Relaxed surfaces of La2NCl (R-3m)

Miller indices refer to the conventional cell with roughly a = 3.8 Å, c = 21.5 Å. A slab's termination, or an adsorbate's site, needn't be the most stable one. Unless it was free, the lattice is the bulk crystal's, which may come from another functional.

A (0001) slab (2 Cl, 4 La and 2 N atoms), relaxed in r2SCAN with the first 4 atoms held:
8
Lattice="3.7723 0 0 -1.8861 3.2669 0 0 0 27.7159" pbc="T T F"
Cl 0 0 6.81
La 0 2.178 8.715
N 1.886 1.089 10.144
La 0 0 11.499
Cl 0 2.178 13.738
La 1.886 1.089 15.936
N 0 0 17.278
La 0 2.178 18.663

A (0001) slab with O added as an adsorbate (6 Cl, 12 La, 6 N and 1 O atoms), relaxed in r2SCAN with the first 12 atoms held:
25
Lattice="0 6.5338 0 -5.6584 3.2669 0 0 0 27.7159" pbc="T T F"
Cl 0 0 6.81
Cl -1.886 3.267 6.81
Cl -3.772 6.534 6.81
La -3.772 2.178 8.715
La 0 2.178 8.715
La -1.886 5.445 8.715
N -1.886 1.089 10.144
N -3.772 4.356 10.144
N 0 4.356 10.144
La 0 0 11.499
La -1.886 3.267 11.499
La -3.772 6.534 11.499
Cl -3.812 2.201 13.722
Cl -1.887 5.401 13.722
Cl -5.62 5.467 13.722
La -1.889 1.09 15.839
La -3.773 4.356 15.977
La -0.001 4.357 15.977
N -0.098 0.056 17.278
N -1.887 3.161 17.28
N -3.681 6.587 17.28
La -0.108 2.117 18.747
La -1.887 5.568 18.747
La -3.665 2.116 18.751
O -1.884 1.088 19.779

A (0001) slab with O added as an adsorbate (6 Cl, 12 La, 6 N and 1 O atoms), relaxed in r2SCAN with the first 12 atoms held:
25
Lattice="0 6.5338 0 -5.6584 3.2669 0 0 0 27.7159" pbc="T T F"
Cl 0 0 6.81
Cl -1.886 3.267 6.81
Cl -3.772 6.534 6.81
La -3.772 2.178 8.715
La 0 2.178 8.715
La -1.886 5.445 8.715
N -1.886 1.089 10.144
N -3.772 4.356 10.144
N 0 4.356 10.144
La 0 0 11.499
La -1.886 3.267 11.499
La -3.772 6.534 11.499
Cl -3.779 2.182 13.724
Cl 0 2.17 13.724
Cl -1.879 5.449 13.724
La -1.909 1.102 15.973
La 0 4.329 15.973
La -3.749 4.369 15.973
N 0 0 17.035
N -1.886 3.267 17.199
N -3.772 6.534 17.199
La 0 2.056 18.809
La -3.878 2.239 18.809
La -1.78 5.506 18.809
O 0 0 19.868
